Relaxed structures from a DFT study of the reaction Si2Cl6(g) → Si2Cl5* + Cl* (dissociative adsorption) at two bonded surface atoms (bare Si and bare Si) on otherwise H-covered Si(110)

They can include metastable forms, forms that only their symmetry keeps from distorting, and reference structures, such as a clean host or a free molecule. Many lattices were held, and may come from another functional. Learned potentials proposed many of the starting structures, and made any amorphous part.

A slab (22 H and 60 Si atoms), relaxed in r2SCAN+rVV10 with the first 24 atoms held:
82
Lattice="11.5311 0 0 0 10.8716 0 0 0 30" pbc="T T F"
H 0 0.499 6
H 3.844 0.499 6
H 7.687 0.499 6
H 1.922 3.578 6
H 5.766 3.578 6
H 9.609 3.578 6
H 0 5.934 6
H 3.844 5.934 6
H 7.687 5.934 6
H 1.922 9.014 6
H 5.766 9.014 6
H 9.609 9.014 6
Si 0 1.359 7.217
Si 3.844 1.359 7.217
Si 7.687 1.359 7.217
Si 1.922 2.718 7.217
Si 5.766 2.718 7.217
Si 9.609 2.718 7.217
Si 0 6.795 7.217
Si 3.844 6.795 7.217
Si 7.687 6.795 7.217
Si 1.922 8.154 7.217
Si 5.766 8.154 7.217
Si 9.609 8.154 7.217
Si 3.842 0.003 9.134
Si 11.53 -0.001 9.127
Si 1.924 4.072 9.128
Si 5.765 4.083 9.128
Si 9.614 4.079 9.128
Si 0.009 5.435 9.129
Si 3.84 5.435 9.127
Si 7.689 5.434 9.129
Si 1.921 9.517 9.128
Si 5.76 9.515 9.127
Si 9.608 9.514 9.126
Si 7.684 10.868 9.121
Si 0.004 1.354 11.047
Si 7.688 1.357 11.036
Si 1.925 2.713 11.044
Si 5.756 2.707 11.044
Si 9.612 2.712 11.039
Si 0.008 6.796 11.047
Si 3.833 6.803 11.037
Si 7.68 6.796 11.043
Si 9.613 8.141 11.032
Si 5.757 8.153 11.042
Si 3.841 1.343 11.074
Si 1.925 8.176 11.056
Si 9.641 9.488 12.95
Si 7.71 10.82 12.915
Si 0.01 0.001 12.971
Si 3.888 0.043 13.044
Si 1.906 4.061 12.965
Si 5.738 4.126 12.962
Si 9.601 4.073 12.954
Si 7.692 5.438 12.964
Si 11.527 5.432 12.962
Si 3.803 5.451 12.955
Si 1.95 9.536 12.988
Si 5.766 9.503 12.964
Si 5.565 2.349 14.448
Si 7.64 1.337 14.805
Si 11.511 1.383 14.869
Si 1.948 2.673 14.852
Si 9.562 2.699 14.854
Si 0.007 6.798 14.871
Si 3.843 6.807 14.872
Si 7.69 6.801 14.872
Si 5.771 8.141 14.876
Si 9.616 8.137 14.869
Si 1.923 8.151 14.886
Si 3.756 1.168 15.17
H 7.56 0.482 16.026
H 11.503 0.505 16.079
H 1.899 3.564 16.053
H 9.524 3.558 16.076
H 0.008 5.926 16.085
H 3.855 5.909 16.068
H 7.69 5.914 16.076
H 1.907 9.003 16.113
H 5.776 9.009 16.091
H 9.611 9.022 16.073

A slab (6 Cl, 22 H and 62 Si atoms), relaxed in r2SCAN+rVV10 with the first 24 atoms held:
90
Lattice="11.5311 0 0 0 10.8716 0 0 0 30" pbc="T T F"
H 0 0.499 6
H 3.844 0.499 6
H 7.687 0.499 6
H 1.922 3.578 6
H 5.766 3.578 6
H 9.609 3.578 6
H 0 5.934 6
H 3.844 5.934 6
H 7.687 5.934 6
H 1.922 9.014 6
H 5.766 9.014 6
H 9.609 9.014 6
Si 0 1.359 7.217
Si 3.844 1.359 7.217
Si 7.687 1.359 7.217
Si 1.922 2.718 7.217
Si 5.766 2.718 7.217
Si 9.609 2.718 7.217
Si 0 6.795 7.217
Si 3.844 6.795 7.217
Si 7.687 6.795 7.217
Si 1.922 8.154 7.217
Si 5.766 8.154 7.217
Si 9.609 8.154 7.217
Si 3.841 0.003 9.134
Si 11.529 -0.001 9.128
Si 1.924 4.074 9.126
Si 5.764 4.084 9.128
Si 9.612 4.08 9.128
Si 0.007 5.435 9.129
Si 3.84 5.436 9.128
Si 7.688 5.435 9.129
Si 1.921 9.516 9.128
Si 5.759 9.514 9.129
Si 9.607 9.514 9.126
Si 7.682 10.869 9.122
Si 0.004 1.36 11.044
Si 7.685 1.359 11.035
Si 1.926 2.717 11.041
Si 5.755 2.71 11.044
Si 9.61 2.714 11.04
Si 0.006 6.796 11.047
Si 3.833 6.801 11.041
Si 7.677 6.795 11.047
Si 9.611 8.14 11.032
Si 5.754 8.153 11.047
Si 3.841 1.346 11.07
Si 1.923 8.174 11.056
Si 9.64 9.499 12.941
Si 7.704 10.822 12.913
Si 0.009 0.009 12.966
Si 3.879 0.052 13.041
Si 1.907 4.061 12.964
Si 5.736 4.114 12.97
Si 9.601 4.075 12.957
Si 3.806 5.449 12.962
Si 7.688 5.435 12.969
Si 11.528 5.433 12.963
Si 1.947 9.542 12.98
Si 5.758 9.507 12.968
Si 5.561 2.341 14.475
Si 7.647 1.333 14.805
Si 1.956 2.67 14.847
Si 11.513 1.387 14.869
Si 9.562 2.702 14.858
Si 0.005 6.806 14.868
Si 3.836 6.813 14.876
Si 7.698 6.817 14.866
Si 5.767 8.145 14.884
Si 1.92 8.162 14.879
Si 9.62 8.153 14.858
Si 3.746 1.145 15.176
H 7.579 0.474 16.023
H 1.902 3.573 16.04
H 11.505 0.507 16.079
H 9.519 3.559 16.082
H 0.002 5.94 16.086
H 3.824 5.925 16.078
H 7.736 5.948 16.08
H 1.903 9.012 16.107
H 5.777 9.011 16.102
H 9.613 9.034 16.066
Cl 6.041 3.895 17.174
Cl 5.958 0.912 18.68
Si 5.313 2.83 18.773
Cl 3.288 2.901 18.772
Cl 8.19 3.868 20.564
Si 6.16 3.883 20.667
Cl 5.488 5.8 20.703
Cl 5.549 2.909 22.341

A slab (6 Cl, 22 H and 62 Si atoms), relaxed in r2SCAN+rVV10 with the first 24 atoms held:
90
Lattice="11.5311 0 0 0 10.8716 0 0 0 30" pbc="T T F"
H 0 0.499 6
H 3.844 0.499 6
H 7.687 0.499 6
H 1.922 3.578 6
H 5.766 3.578 6
H 9.609 3.578 6
H 0 5.934 6
H 3.844 5.934 6
H 7.687 5.934 6
H 1.922 9.014 6
H 5.766 9.014 6
H 9.609 9.014 6
Si 0 1.359 7.217
Si 3.844 1.359 7.217
Si 7.687 1.359 7.217
Si 1.922 2.718 7.217
Si 5.766 2.718 7.217
Si 9.609 2.718 7.217
Si 0 6.795 7.217
Si 3.844 6.795 7.217
Si 7.687 6.795 7.217
Si 1.922 8.154 7.217
Si 5.766 8.154 7.217
Si 9.609 8.154 7.217
Si 1.929 4.076 9.128
Si 5.76 4.078 9.123
Si 9.608 4.083 9.123
Si 0.005 5.433 9.127
Si 3.843 5.438 9.133
Si 7.683 5.435 9.128
Si 1.926 9.513 9.125
Si 5.761 9.514 9.125
Si 9.609 9.513 9.125
Si 0.003 10.867 9.119
Si 7.684 10.868 9.123
Si 3.843 0.005 9.153
Si 0.006 1.37 11.018
Si 7.685 1.363 11.032
Si 1.931 2.722 11.05
Si 5.758 2.715 11.037
Si 9.611 2.713 11.027
Si 0.004 6.794 11.043
Si 7.68 6.794 11.047
Si 9.609 8.146 11.034
Si 1.926 8.156 11.04
Si 5.756 8.154 11.038
Si 3.844 1.351 11.106
Si 3.842 6.79 11.06
Si 11.528 0.019 12.925
Si 5.754 4.082 12.944
Si 9.61 4.064 12.944
Si 9.62 9.522 12.934
Si 7.688 10.862 12.933
Si 1.924 4.078 12.969
Si 7.696 5.418 12.957
Si 11.527 5.427 12.957
Si 3.838 5.457 13.007
Si 1.905 9.52 12.952
Si 5.771 9.501 12.961
Si 3.842 10.855 13.061
Si 7.694 1.339 14.848
Si 11.507 1.361 14.843
Si 5.77 2.675 14.822
Si 9.625 8.165 14.838
Si 1.894 2.725 14.891
Si 9.595 2.71 14.857
Si 7.739 6.792 14.85
Si 11.526 6.8 14.855
Si 3.84 6.862 14.913
Si 5.825 8.124 14.854
Si 1.89 8.164 14.853
Si 3.822 1.373 15.02
H 11.448 0.433 16.004
H 5.965 9.042 16.014
H 1.793 9.067 16.036
H 7.676 0.459 16.053
H 1.859 3.629 16.079
H 9.591 3.575 16.074
H 11.514 5.943 16.079
H 3.779 6.021 16.142
H 7.813 5.971 16.09
H 9.615 9.027 16.058
Cl 5.832 3.955 16.467
Si 3.695 0.656 17.33
Cl 4.022 9.534 17.735
Cl 1.79 1.056 18.028
Cl 6.95 1.56 18.831
Si 4.929 1.651 19.087
Cl 4.338 3.558 19.486
Cl 4.467 0.539 20.733

A slab (6 Cl, 22 H and 62 Si atoms), relaxed in r2SCAN+rVV10 with the first 24 atoms held:
90
Lattice="11.5311 0 0 0 10.8716 0 0 0 30" pbc="T T F"
H 0 0.499 6
H 3.844 0.499 6
H 7.687 0.499 6
H 1.922 3.578 6
H 5.766 3.578 6
H 9.609 3.578 6
H 0 5.934 6
H 3.844 5.934 6
H 7.687 5.934 6
H 1.922 9.014 6
H 5.766 9.014 6
H 9.609 9.014 6
Si 0 1.359 7.217
Si 3.844 1.359 7.217
Si 7.687 1.359 7.217
Si 1.922 2.718 7.217
Si 5.766 2.718 7.217
Si 9.609 2.718 7.217
Si 0 6.795 7.217
Si 3.844 6.795 7.217
Si 7.687 6.795 7.217
Si 1.922 8.154 7.217
Si 5.766 8.154 7.217
Si 9.609 8.154 7.217
Si -0.001 -0.001 9.128
Si 3.842 0.004 9.134
Si 1.926 4.074 9.126
Si 5.766 4.084 9.128
Si 9.613 4.08 9.128
Si 0.009 5.435 9.129
Si 3.841 5.436 9.128
Si 7.689 5.435 9.129
Si 1.922 9.516 9.128
Si 5.76 9.514 9.128
Si 9.608 9.514 9.125
Si 7.684 10.868 9.121
Si 0.006 1.36 11.043
Si 7.688 1.358 11.034
Si 1.929 2.717 11.042
Si 5.757 2.709 11.044
Si 9.612 2.714 11.04
Si 0.008 6.795 11.048
Si 3.834 6.801 11.042
Si 7.678 6.795 11.046
Si 9.613 8.139 11.03
Si 5.755 8.153 11.045
Si 3.842 1.345 11.07
Si 1.925 8.174 11.057
Si 9.645 9.499 12.938
Si 7.708 10.82 12.91
Si 0.012 0.009 12.966
Si 3.884 0.054 13.043
Si 1.909 4.06 12.967
Si 5.739 4.115 12.971
Si 9.603 4.074 12.957
Si -0.001 5.431 12.964
Si 3.808 5.449 12.963
Si 7.691 5.435 12.969
Si 1.951 9.543 12.982
Si 5.761 9.507 12.964
Si 5.562 2.341 14.474
Si 7.647 1.329 14.8
Si 11.513 1.386 14.87
Si 1.956 2.668 14.851
Si 9.562 2.699 14.857
Si 0.009 6.806 14.868
Si 3.84 6.814 14.876
Si 7.704 6.823 14.863
Si 5.771 8.146 14.88
Si 1.923 8.162 14.882
Si 9.627 8.156 14.856
Si 3.749 1.145 15.181
H 7.579 0.469 16.018
H 1.902 3.569 16.046
H 11.504 0.504 16.078
H 9.515 3.555 16.082
H 0.005 5.94 16.087
H 3.831 5.926 16.08
H 7.746 5.959 16.081
H 1.905 9.012 16.11
H 5.779 9.013 16.096
H 9.62 9.038 16.063
Cl 6.093 3.923 17.135
Cl 5.992 0.973 18.702
Si 5.384 2.904 18.773
Cl 3.362 3.016 18.814
Cl 8.327 3.996 20.407
Si 6.307 3.974 20.621
Cl 5.608 5.88 20.704
Cl 5.801 2.982 22.319

A slab (6 Cl, 22 H and 62 Si atoms), relaxed in r2SCAN+rVV10 with the first 24 atoms held:
90
Lattice="11.5311 0 0 0 10.8716 0 0 0 30" pbc="T T F"
H 0 0.499 6
H 3.844 0.499 6
H 7.687 0.499 6
H 1.922 3.578 6
H 5.766 3.578 6
H 9.609 3.578 6
H 0 5.934 6
H 3.844 5.934 6
H 7.687 5.934 6
H 1.922 9.014 6
H 5.766 9.014 6
H 9.609 9.014 6
Si 0 1.359 7.217
Si 3.844 1.359 7.217
Si 7.687 1.359 7.217
Si 1.922 2.718 7.217
Si 5.766 2.718 7.217
Si 9.609 2.718 7.217
Si 0 6.795 7.217
Si 3.844 6.795 7.217
Si 7.687 6.795 7.217
Si 1.922 8.154 7.217
Si 5.766 8.154 7.217
Si 9.609 8.154 7.217
Si 3.843 0.003 9.133
Si 1.926 4.072 9.126
Si 5.767 4.083 9.128
Si 9.615 4.079 9.128
Si 0.01 5.434 9.129
Si 3.841 5.435 9.128
Si 7.691 5.434 9.129
Si 1.922 9.516 9.128
Si 5.761 9.513 9.128
Si 9.609 9.512 9.126
Si 0 10.87 9.128
Si 7.685 10.867 9.12
Si 0.008 1.358 11.045
Si 7.691 1.356 11.031
Si 1.93 2.715 11.043
Si 5.759 2.707 11.043
Si 9.615 2.713 11.04
Si 0.012 6.793 11.048
Si 3.836 6.798 11.041
Si 7.681 6.792 11.047
Si 5.758 8.149 11.044
Si 9.617 8.136 11.031
Si 3.845 1.343 11.069
Si 1.928 8.173 11.057
Si 9.649 9.493 12.939
Si 7.713 10.815 12.904
Si 0.016 0.005 12.967
Si 3.89 0.05 13.04
Si 1.912 4.057 12.969
Si 5.74 4.112 12.972
Si 9.605 4.073 12.958
Si 0.002 5.429 12.964
Si 3.81 5.446 12.962
Si 7.693 5.433 12.97
Si 1.956 9.539 12.983
Si 5.765 9.503 12.961
Si 5.566 2.334 14.469
Si 7.652 1.322 14.792
Si 11.517 1.382 14.871
Si 1.962 2.663 14.852
Si 9.564 2.694 14.856
Si 0.013 6.802 14.869
Si 3.847 6.811 14.876
Si 7.703 6.816 14.866
Si 5.775 8.145 14.878
Si 9.628 8.149 14.858
Si 1.928 8.157 14.882
Si 3.756 1.138 15.181
H 7.583 0.461 16.007
H 1.91 3.562 16.048
H 11.507 0.503 16.081
H 9.512 3.546 16.084
H 0.012 5.936 16.088
H 3.846 5.922 16.08
H 7.734 5.95 16.083
H 1.911 9.007 16.11
H 5.783 9.015 16.094
H 9.621 9.032 16.065
Cl 6.096 3.87 17.201
Cl 6.146 0.88 18.694
Cl 3.388 2.745 18.789
Si 5.415 2.768 18.795
Cl 8.246 3.881 20.613
Si 6.215 3.843 20.696
Cl 5.492 5.743 20.728
Cl 5.612 2.85 22.362

A slab (6 Cl, 22 H and 62 Si atoms), relaxed in r2SCAN+rVV10 with the first 24 atoms held:
90
Lattice="11.5311 0 0 0 10.8716 0 0 0 30" pbc="T T F"
H 0 0.499 6
H 3.844 0.499 6
H 7.687 0.499 6
H 1.922 3.578 6
H 5.766 3.578 6
H 9.609 3.578 6
H 0 5.934 6
H 3.844 5.934 6
H 7.687 5.934 6
H 1.922 9.014 6
H 5.766 9.014 6
H 9.609 9.014 6
Si 0 1.359 7.217
Si 3.844 1.359 7.217
Si 7.687 1.359 7.217
Si 1.922 2.718 7.217
Si 5.766 2.718 7.217
Si 9.609 2.718 7.217
Si 0 6.795 7.217
Si 3.844 6.795 7.217
Si 7.687 6.795 7.217
Si 1.922 8.154 7.217
Si 5.766 8.154 7.217
Si 9.609 8.154 7.217
Si 3.841 0.003 9.133
Si 11.529 -0.001 9.128
Si 1.924 4.072 9.126
Si 5.765 4.084 9.128
Si 9.613 4.079 9.128
Si 0.008 5.435 9.129
Si 3.839 5.436 9.128
Si 7.689 5.434 9.129
Si 1.92 9.517 9.128
Si 5.759 9.514 9.128
Si 9.607 9.514 9.126
Si 7.683 10.868 9.121
Si 0.005 1.356 11.046
Si 7.687 1.357 11.034
Si 1.926 2.715 11.042
Si 5.756 2.708 11.044
Si 9.612 2.713 11.04
Si 0.007 6.796 11.047
Si 3.832 6.802 11.04
Si 7.678 6.795 11.045
Si 9.612 8.139 11.031
Si 5.754 8.152 11.044
Si 3.841 1.345 11.069
Si 1.924 8.175 11.057
Si 9.643 9.492 12.943
Si 7.71 10.818 12.908
Si 0.011 0.004 12.97
Si 3.885 0.049 13.039
Si 1.906 4.063 12.964
Si 5.736 4.12 12.969
Si 9.601 4.075 12.954
Si 7.69 5.437 12.966
Si 11.527 5.434 12.963
Si 3.805 5.451 12.96
Si 1.951 9.538 12.987
Si 5.763 9.505 12.964
Si 5.559 2.341 14.46
Si 7.642 1.331 14.795
Si 1.948 2.673 14.847
Si 11.508 1.386 14.869
Si 9.557 2.7 14.853
Si 0.008 6.803 14.871
Si 3.844 6.808 14.879
Si 7.695 6.811 14.868
Si 5.771 8.145 14.879
Si 9.62 8.146 14.864
Si 1.925 8.154 14.888
Si 3.744 1.154 15.169
H 7.575 0.475 16.015
H 1.898 3.571 16.044
H 11.502 0.509 16.08
H 9.514 3.557 16.077
H 0.003 5.932 16.086
H 3.854 5.911 16.077
H 7.712 5.934 16.078
H 1.908 9.007 16.114
H 5.78 9.015 16.095
H 9.612 9.03 16.069
Cl 6.291 3.682 17.43
Cl 5.844 0.566 18.556
Si 5.38 2.517 18.85
Cl 3.373 2.798 18.755
Si 6.184 3.177 20.93
Cl 8.193 2.881 20.99
Cl 5.779 5.145 21.228
Cl 5.284 2.059 22.369
